Relaxed crystal structures

Hf2MoC3 (P63/mmc), relaxed in r2SCAN:
{"group": "P6_3/mmc", "cell": {"a": 3.184, "c": 15.853}, "sites": [["Mo", "2b", 0, 0, 0.25], ["Hf", "4f", "1/3", "2/3", 0.5861], ["C", "4f", "1/3", "2/3", 0.1714], ["C", "2a", 0, 0, 0]]}

HfTiMoC3 (P-3m1), relaxed in r2SCAN:
{"group": "P-3m1", "cell": {"a": 3.113, "c": 15.525}, "sites": [["Hf", "2d", "1/3", "2/3", 0.9112], ["Ti", "2d", "1/3", "2/3", 0.5806], ["Mo", "2c", 0, 0, 0.2581], ["C", "1a", 0, 0, 0], ["C", "1b", 0, 0, 0.5], ["C", "2d", "1/3", "2/3", 0.1772], ["C", "2d", "1/3", "2/3", 0.3396]]}

Hf2CrC3 (P63/mmc), relaxed in r2SCAN:
{"group": "P6_3/mmc", "cell": {"a": 3.276, "c": 14.348}, "sites": [["Cr", "2b", 0, 0, 0.25], ["Hf", "4f", "1/3", "2/3", 0.5886], ["C", "4f", "1/3", "2/3", 0.1949], ["C", "2a", 0, 0, 0]]}

HfTiCrC3 (P-6m2), relaxed in r2SCAN:
{"group": "P-6m2", "cell": {"a": 3.109, "c": 14.72}, "sites": [["Cr", "1a", 0, 0, 0], ["Cr", "1b", 0, 0, 0.5], ["C", "2h", "1/3", "2/3", 0.0721], ["Hf", "2i", "2/3", "1/3", 0.1673], ["C", "2g", 0, 0, 0.2606], ["Ti", "2h", "1/3", "2/3", 0.3437], ["C", "2i", "2/3", "1/3", 0.4311]]}

ScHf2VMo2C6 (R-3m), relaxed in r2SCAN:
{"group": "R-3m", "cell": {"a": 3.122, "c": 46.843}, "sites": [["Sc", "3a", 0, 0, 0], ["V", "3b", 0, 0, 0.5], ["Mo", "6c", 0, 0, 0.723], ["Hf", "6c", 0, 0, 0.112], ["C", "6c", 0, 0, 0.3636], ["C", "6c", 0, 0, 0.4165], ["C", "6c", 0, 0, 0.8084]]}

ScHf2NbMo2C6 (R-3m), relaxed in r2SCAN:
{"group": "R-3m", "cell": {"a": 3.158, "c": 47.382}, "sites": [["Sc", "3a", 0, 0, 0], ["Nb", "3b", 0, 0, 0.5], ["Mo", "6c", 0, 0, 0.7221], ["Hf", "6c", 0, 0, 0.1098], ["C", "6c", 0, 0, 0.3631], ["C", "6c", 0, 0, 0.415], ["C", "6c", 0, 0, 0.806]]}

HfTiMoC3 (R-3m), relaxed in r2SCAN:
{"group": "R-3m", "cell": {"a": 3.11, "c": 46.824}, "sites": [["C", "3a", 0, 0, 0], ["C", "3b", 0, 0, 0.5], ["Mo", "6c", 0, 0, 0.6952], ["C", "6c", 0, 0, 0.0548], ["Ti", "6c", 0, 0, 0.4147], ["C", "6c", 0, 0, 0.7746], ["Hf", "6c", 0, 0, 0.1373]]}

Hf2WC3 (R-3m), relaxed in r2SCAN:
{"group": "R-3m", "cell": {"a": 3.17, "c": 48.122}, "sites": [["C", "3a", 0, 0, 0], ["C", "3b", 0, 0, 0.5], ["W", "6c", 0, 0, 0.6946], ["C", "6c", 0, 0, 0.0533], ["Hf", "6c", 0, 0, 0.4151], ["C", "6c", 0, 0, 0.7766], ["Hf", "6c", 0, 0, 0.1384]]}

HfTiMoC3 (R-3m), relaxed in PBEsol:
{"group": "R-3m", "cell": {"a": 3.084, "c": 46.581}, "sites": [["C", "3a", 0, 0, 0], ["C", "3b", 0, 0, 0.5], ["Mo", "6c", 0, 0, 0.6951], ["C", "6c", 0, 0, 0.0547], ["Hf", "6c", 0, 0, 0.4177], ["C", "6c", 0, 0, 0.7804], ["Ti", "6c", 0, 0, 0.1403]]}
